Relaxed structures: Fm-3m TiN(100) on Fm-3m TbN(100)

5 cells of TiN(100) on 4 of TbN(100), with [031] along [011]; the film is strained by +3.9% and +3.9% in the plane and −1.4% along its normal. The learned potential PET-MAD placed the film on the substrate, for up to three pairs of terminations. DFT then relaxed up to 6 Å on each side of the interface, with the rest of the substrate held and the rest of the film rigid, and the same atoms of each slab alone.

The interface (66 N, 36 Tb and 30 Ti atoms), relaxed in r2SCAN+rVV10:
132
Lattice="6.9516 0 0 0 6.9516 0 0 0 46.08" pbc="T T F"
N 1.733 1.734 6.928
N 5.209 1.734 6.928
Tb 0 3.474 6.894
Tb 3.476 3.474 6.894
N 1.733 5.21 6.928
N 5.209 5.21 6.928
Tb 0 6.95 6.894
Tb 3.476 6.95 6.894
Tb 1.742 1.739 9.267
Tb 5.218 1.739 9.267
N 3.47 3.474 9.25
N 6.946 3.474 9.25
Tb 1.742 5.214 9.267
Tb 5.218 5.214 9.267
N 3.47 6.95 9.25
N 6.946 6.95 9.25
Tb 0 0 11.71
Tb 3.476 0 11.71
N 1.738 1.738 11.71
N 5.214 1.738 11.71
Tb 0 3.476 11.71
Tb 3.476 3.476 11.71
N 1.738 5.214 11.71
N 5.214 5.214 11.71
N 0 0 14.168
N 3.476 0 14.168
Tb 1.738 1.738 14.168
Tb 5.214 1.738 14.168
N 0 3.476 14.168
N 3.476 3.476 14.168
Tb 1.738 5.214 14.168
Tb 5.214 5.214 14.168
Tb 0 0 16.625
Tb 3.476 0 16.625
N 1.738 1.738 16.625
N 5.214 1.738 16.625
Tb 0 3.476 16.625
Tb 3.476 3.476 16.625
N 1.738 5.214 16.625
N 5.214 5.214 16.625
N 0 0 19.083
N 3.476 0 19.083
Tb 1.738 1.738 19.083
Tb 5.214 1.738 19.083
N 0 3.476 19.083
N 3.476 3.476 19.083
Tb 1.738 5.214 19.083
Tb 5.214 5.214 19.083
Tb 0 0 21.541
Tb 3.476 0 21.541
N 1.738 1.738 21.541
N 5.214 1.738 21.541
Tb 0 3.476 21.541
Tb 3.476 3.476 21.541
N 1.738 5.214 21.541
N 5.214 5.214 21.541
Tb 1.761 1.742 23.993
Tb 5.209 1.761 23.993
N 0.001 3.476 24.014
N 3.477 3.475 23.962
Tb 1.743 5.191 23.993
Tb 5.191 5.209 23.993
N 3.476 6.951 24.014
N 0 0 24.084
Tb 6.951 0.002 26.338
N 1.855 1.687 26.382
N 5.267 1.852 26.383
Tb 0.001 3.477 26.42
Tb 3.478 3.474 26.39
N 1.691 5.098 26.383
N 5.101 5.263 26.384
Tb 3.475 6.949 26.42
N 4.915 0.449 28.809
Ti 2.349 1.507 28.829
N 0.458 2.041 28.809
Ti 5.448 2.34 28.827
N 3.481 3.473 28.788
Ti 1.515 4.606 28.827
N 6.505 4.905 28.809
Ti 4.615 5.44 28.826
N 2.05 6.497 28.809
Ti 0.007 6.949 29.152
Ti 4.801 0.677 30.945
N 2.754 1.428 30.896
Ti 0.686 2.155 30.945
N 5.527 2.745 30.896
Ti 3.482 3.473 30.873
N 1.437 4.201 30.896
Ti 6.277 4.792 30.945
N 4.21 5.519 30.895
Ti 2.164 6.269 30.946
N 0.006 6.949 31.031
N 4.865 0.688 33.023
Ti 2.758 1.388 32.985
N 0.697 2.091 33.023
Ti 5.568 2.748 32.985
N 3.482 3.473 32.998
Ti 1.397 4.199 32.985
N 6.268 4.855 33.022
Ti 4.208 5.558 32.985
N 2.101 6.258 33.023
Ti 0.007 6.949 33.041
Ti 4.871 0.692 35.102
N 2.789 1.388 35.081
Ti 0.7 2.083 35.102
N 5.57 2.778 35.081
Ti 3.481 3.473 35.102
N 1.399 4.169 35.081
Ti 6.261 4.863 35.102
N 4.18 5.559 35.081
Ti 2.09 6.254 35.102
N 0.009 6.949 35.081
N 4.874 0.692 37.182
Ti 2.788 1.386 37.162
N 0.703 2.082 37.182
Ti 5.569 2.776 37.162
N 3.484 3.472 37.182
Ti 1.398 4.167 37.162
N 6.264 4.863 37.182
Ti 4.178 5.557 37.162
N 2.093 6.253 37.182
Ti 0.007 6.947 37.162
Ti 4.875 0.69 39.127
Ti 0.704 2.08 39.127
Ti 3.485 3.471 39.127
Ti 6.265 4.861 39.127
Ti 2.094 6.251 39.127
N 2.791 1.388 39.275
N 5.572 2.779 39.275
N 1.401 4.169 39.275
N 4.181 5.559 39.275
N 0.01 6.949 39.275

The strained slab of Fm-3m TiN(100) alone (30 N and 30 Ti atoms), relaxed in r2SCAN+rVV10:
60
Lattice="6.9516 0 0 0 6.9516 0 0 0 24" pbc="T T F"
N 4.884 0.689 6.774
N 0.713 2.08 6.774
N 3.494 3.47 6.774
N 6.275 4.86 6.774
N 2.104 6.25 6.774
Ti 2.799 1.383 6.92
Ti 5.579 2.774 6.92
Ti 1.408 4.164 6.92
Ti 4.188 5.554 6.92
Ti 0.018 6.944 6.92
Ti 4.884 0.689 8.902
N 2.798 1.384 8.864
Ti 0.713 2.079 8.902
N 5.579 2.774 8.864
Ti 3.493 3.47 8.902
N 1.408 4.164 8.864
Ti 6.274 4.86 8.902
N 4.189 5.555 8.864
Ti 2.103 6.25 8.902
N 0.018 6.945 8.864
Ti 2.798 1.384 10.949
Ti 5.579 2.775 10.949
Ti 1.408 4.165 10.949
Ti 4.189 5.555 10.949
Ti 0.018 6.946 10.949
N 4.884 0.689 10.982
N 0.713 2.08 10.982
N 3.494 3.47 10.982
N 6.274 4.86 10.982
N 2.103 6.251 10.982
N 2.801 1.385 13.03
N 5.581 2.775 13.03
N 1.41 4.166 13.03
N 4.191 5.556 13.03
N 0.02 6.946 13.03
Ti 4.882 0.689 13.051
Ti 0.711 2.08 13.051
Ti 3.492 3.47 13.051
Ti 6.272 4.86 13.051
Ti 2.102 6.251 13.051
N 4.885 0.689 15.13
Ti 2.799 1.383 15.111
N 0.714 2.079 15.13
Ti 5.58 2.773 15.111
N 3.495 3.469 15.13
Ti 1.409 4.164 15.111
N 6.276 4.86 15.13
Ti 4.189 5.554 15.111
N 2.104 6.25 15.13
Ti 0.018 6.944 15.111
Ti 4.886 0.687 17.075
Ti 0.715 2.078 17.075
Ti 3.496 3.468 17.075
Ti 6.276 4.858 17.075
Ti 2.105 6.248 17.075
N 2.802 1.385 17.224
N 5.583 2.776 17.224
N 1.412 4.166 17.224
N 4.192 5.556 17.224
N 0.021 6.947 17.224
